Relaxed crystal structures

Zn2Pt3O8 (C2/m), relaxed in r2SCAN:
{"group": "C2/m", "cell": {"a": 9.924, "b": 6.182, "c": 5.302, "beta": 112.62}, "sites": [["Zn", "4i", 0.3352, 0, 0.8729], ["Pt", "2a", 0, 0, 0], ["Pt", "4h", 0, 0.2553, 0.5], ["O", "4i", 0.1105, 0, 0.7465], ["O", "4i", 0.3868, 0, 0.2742], ["O", "8j", 0.1141, 0.2342, 0.2586]]}

ZnCo2O4 (P4122), relaxed in r2SCAN:
{"group": "P4_122", "cell": {"a": 5.821, "c": 8.066}, "sites": [["Zn", "4a", 0, 0.2545, 0], ["Co", "4b", 0.5, 0.2573, 0], ["Co", "4c", 0.2474, 0.2474, 0.375], ["O", "8d", 0.9758, 0.7315, 0.2441], ["O", "8d", 0.5125, 0.27, 0.2358]]}

ZnCo2O4 (P2/m), relaxed in r2SCAN:
{"group": "P2/m", "cell": {"a": 4.789, "b": 2.848, "c": 5.032, "beta": 105.07}, "sites": [["Co", "1a", 0, 0, 0], ["Co", "1e", 0.5, 0.5, 0], ["Zn", "1f", 0, 0.5, 0.5], ["O", "2m", 0.7298, 0, 0.2116], ["O", "2n", 0.2127, 0.5, 0.2058]]}
